Relaxed surfaces of N10Ti5MgAl4 (P3m1)

Miller indices refer to the conventional cell with roughly a = 3.0 Å, c = 25.1 Å. A slab's termination, or an adsorbate's site, needn't be the most stable one. Unless it was free, the lattice is the bulk crystal's, which may come from another functional.

A (0001) slab (8 Al, 2 Mg, 20 N and 10 Ti atoms), relaxed in r2SCAN with the first 28 atoms held:
40
Lattice="3.0518 0 0 0 5.2859 0 0 0 39.7674" pbc="T T F"
N 0 1.762 11.87
N 1.526 4.405 11.87
Al 0 0 12.49
Al 1.526 2.643 12.49
N 0 0 14.389
N 1.526 2.643 14.389
Al 0 1.762 14.999
Al 1.526 4.405 14.999
N 0 1.762 16.899
N 1.526 4.405 16.899
Al 0 0 17.509
Al 1.526 2.643 17.509
N 0 0 19.402
N 1.526 2.643 19.402
Ti 0 1.762 20.373
Ti 1.526 4.405 20.373
N 1.526 0.881 21.652
N 0 3.524 21.652
Ti 0 0 22.879
Ti 1.526 2.643 22.879
N 0 1.762 24.071
N 1.526 4.405 24.071
Ti 1.526 0.881 25.249
Ti 0 3.524 25.249
N 0 0 26.465
N 1.526 2.643 26.465
Ti 0 1.762 27.699
Ti 1.526 4.405 27.699
Mg 1.526 2.519 7.965
N 0 3.452 9.232
N 1.526 0.933 9.35
Al 1.526 4.45 9.881
Al 0 1.712 10.028
N 1.526 0.871 28.918
N 0 3.54 28.876
Ti 1.526 2.617 30.09
Ti 0 0.082 30.286
N 0 1.818 31.14
N 1.526 4.367 31.28
Mg 0 3.471 32.418

A (0001) slab (4 Al, 1 Mg, 10 N and 5 Ti atoms), relaxed in r2SCAN with the first 12 atoms held:
20
Lattice="3.0518 0 0 -1.5259 2.643 0 0 0 37.8751" pbc="T T F"
N 0 1.762 12.02
Ti 1.526 0.881 13.197
N 0 0 14.413
Ti 0 1.762 15.647
N 1.526 0.881 16.835
Ti 0 0 18.006
N 0 1.762 19.235
Mg 1.526 0.881 20.366
N 1.526 0.881 22.36
Al 0 1.762 22.975
N 0 1.762 24.886
Al 0 0 25.506
N 0 0 7.416
Ti 0 1.762 8.13
N 1.526 0.881 9.676
Ti 0 0 10.779
N 0 0 27.417
Al 0 1.762 28.01
N 0 1.762 29.934
Al 0 0 30.569

A (01-13) slab (20 Al, 5 Mg, 50 N and 25 Ti atoms), relaxed in r2SCAN with the first 55 atoms held:
100
Lattice="3.0518 0 0 -1.5259 26.2915 0 0 0 30.0941" pbc="T T F"
Ti 1.526 12.547 11.696
N 1.526 6.308 11.822
Al 0 20.495 11.954
Al 1.526 23.153 12.038
N 1.526 17.23 12.063
N 0 13.985 12.165
Ti 0 7.696 12.306
N 0 1.59 12.39
Mg 1.526 15.328 12.664
N 1.526 9.121 12.78
Ti 1.526 2.782 12.937
N 1.526 20.17 12.981
Al 1.526 26.078 12.96
Ti 0 10.564 13.248
N 0 4.268 13.391
Al 1.526 18.347 13.558
N 1.526 11.962 13.729
Ti 1.526 5.702 13.861
N 1.526 23.103 13.901
N 0 25.762 13.984
Ti 0 13.344 14.216
N 0 7.105 14.341
Al 1.526 21.292 14.474
N 0 18.027 14.583
Al 0 23.95 14.557
N 1.526 14.782 14.685
Ti 1.526 8.493 14.826
N 1.526 2.387 14.91
Mg 0 16.125 15.184
N 0 9.918 15.3
Al 1.526 0.583 15.48
Ti 0 3.579 15.457
N 0 20.967 15.501
Ti 1.526 11.361 15.767
N 1.526 5.065 15.911
Al 0 19.144 16.077
N 0 12.759 16.249
Ti 0 6.499 16.381
N 0 23.9 16.421
N 0 0.267 16.504
Ti 1.526 14.141 16.736
N 1.526 7.902 16.861
Al 0 22.089 16.994
N 1.526 18.824 17.103
Al 1.526 24.747 17.077
N 0 15.579 17.205
Ti 0 9.29 17.346
N 0 3.184 17.43
Mg 1.526 16.923 17.704
N 1.526 10.715 17.82
Al 0 1.38 18
Ti 1.526 4.377 17.977
N 1.526 21.764 18.021
Ti 0 12.158 18.287
N 0 5.862 18.431
N 0 0.274 7.346
Ti 1.526 1.334 7.994
Al 1.526 24.93 8.057
N 0 2.849 8.437
N 1.526 21.524 8.824
N 0 24.247 8.829
Ti 1.526 4.184 9.015
N 0 5.61 9.326
Al 0 22.371 9.359
Al 1.526 19.916 9.517
N 1.526 0.808 9.849
Ti 1.526 6.957 9.95
N 0 8.398 10.267
N 0 19.306 10.37
Ti 0 2.077 10.457
Al 0 25.33 10.462
N 1.526 3.505 10.886
Ti 1.526 9.749 10.887
N 0 11.215 11.146
Al 0 17.566 11.074
N 0 22.302 11.328
Ti 0 4.91 11.386
N 1.526 24.958 11.44
Al 1.526 19.945 18.592
N 1.526 13.53 18.748
Ti 1.526 7.291 18.752
N 1.526 1.023 18.95
N 1.526 24.621 19.061
Ti 0 14.906 19.22
N 0 8.635 19.387
Al 0 25.593 19.379
N 0 19.568 19.512
Ti 1.526 10.067 19.695
Al 1.526 22.715 19.71
N 1.526 16.301 19.844
N 0 11.398 20.316
Ti 1.526 12.834 20.619
Mg 0 17.92 20.59
N 0 22.251 20.62
N 0 14.164 21.232
Al 0 20.476 21.237
Ti 1.526 15.587 21.652
N 1.526 19.598 21.918
N 0 16.709 22.442
Mg 1.526 18.043 23.055
